Relaxed surfaces of CsKSe2 (Pmmn)

Miller indices refer to the conventional cell with roughly a = 5.2 Å, b = 7.1 Å, c = 9.0 Å. A slab's termination, or an adsorbate's site, needn't be the most stable one. Unless it was free, the lattice is the bulk crystal's, which may come from another functional.

A (011) slab (6 Cs, 6 K and 12 Se atoms), relaxed in r2SCAN+rVV10:
24
Lattice="5.1413 0 0 0 11.5714 0 0 0 29.7734" pbc="T T F"
Cs 2.571 1.626 7.961
Se 2.571 5.371 8.352
K 0 7.433 8.381
Se 0 10.765 8.392
Se 0 0.65 10.302
Se 2.571 6.711 10.351
K 2.571 10.088 10.472
Cs 0 4.208 10.624
K 0 11.566 13.628
Se 2.571 9.409 13.712
Cs 2.571 5.762 13.799
Se 0 3.289 14.116
Se 2.571 10.817 15.657
Cs 0 8.344 15.974
K 2.571 2.54 16.145
Se 0 4.696 16.061
Cs 2.571 9.897 19.15
K 0 4.018 19.301
Se 0 7.394 19.422
Se 2.571 1.884 19.471
Se 2.571 3.341 21.381
K 2.571 6.673 21.393
Se 0 8.735 21.422
Cs 0 0.907 21.812

A (001) slab (4 Cs, 4 K and 8 Se atoms), relaxed in r2SCAN+rVV10:
16
Lattice="5.1413 0 0 0 6.8289 0 0 0 34.4041" pbc="T T F"
Cs 2.571 3.414 8.388
Se 0 2.209 10.366
Se 0 4.62 10.366
K 2.571 3.414 12.204
K 0 0 12.864
Se 2.571 1.2 14.674
Se 2.571 5.629 14.674
Cs 0 0 16.869
Cs 2.571 3.414 17.535
Se 0 2.215 19.73
Se 0 4.614 19.73
K 2.571 3.414 21.54
K 0 0 22.2
Se 2.571 1.206 24.038
Se 2.571 5.623 24.038
Cs 0 0 26.016

A (012) slab (6 Cs, 6 K and 12 Se atoms), relaxed in r2SCAN+rVV10 with the first 12 atoms held:
24
Lattice="5.1413 0 0 0 16.5469 0 0 0 29.2816" pbc="T T F"
K 0 2.797 12.045
Se 0 8.016 12.59
Se 2.571 0.802 12.836
K 2.571 6.02 13.381
Cs 2.571 13.905 13.949
Se 2.571 2.783 14.192
Se 0 11.671 15.09
Cs 0 0.549 15.333
K 0 8.434 15.901
Se 0 13.652 16.445
Se 2.571 6.439 16.692
K 2.571 11.657 17.236
K 0 13.468 8.379
Se 2.571 11.583 8.958
Cs 2.571 8.105 10.031
Se 2.571 13.603 10.275
Se 0 6.022 11.238
Cs 0 11.409 11.545
Cs 2.571 3.046 17.736
Se 2.571 8.433 18.044
Se 0 0.851 19.007
Cs 0 6.35 19.251
Se 0 2.871 20.324
K 2.571 0.986 20.903

A (011) slab (8 Cs, 8 K and 16 Se atoms), relaxed in r2SCAN+rVV10 with the first 10 atoms held:
32
Lattice="5.1413 0 0 0 11.5714 0 0 0 35.2864" pbc="T T F"
Se 0 3.292 14.034
Se 2.571 10.813 15.739
Se 0 4.709 15.972
K 2.571 2.564 16.053
Cs 0 8.326 16.071
K 0 4 19.233
Cs 2.571 9.809 19.216
Se 2.571 1.855 19.314
Se 0 7.322 19.547
Se 2.571 3.272 21.252
Cs 2.571 1.609 7.996
Se 2.571 5.364 8.272
K 0 7.433 8.328
Se 0 10.758 8.432
Se 0 0.638 10.347
Se 2.571 6.698 10.275
K 2.571 10.063 10.52
Cs 0 4.205 10.552
Cs 2.571 5.781 13.721
K 0 11.544 13.686
Se 2.571 9.406 13.795
Se 0 8.729 21.491
Cs 0 0.783 21.565
K 2.571 6.591 21.6
Cs 2.571 2.359 24.734
K 0 8.072 24.767
Se 2.571 5.927 24.939
Se 0 11.437 25.012
Se 2.571 7.378 26.854
Se 0 1.2 27.014
K 2.571 10.702 26.959
Cs 0 4.955 27.291
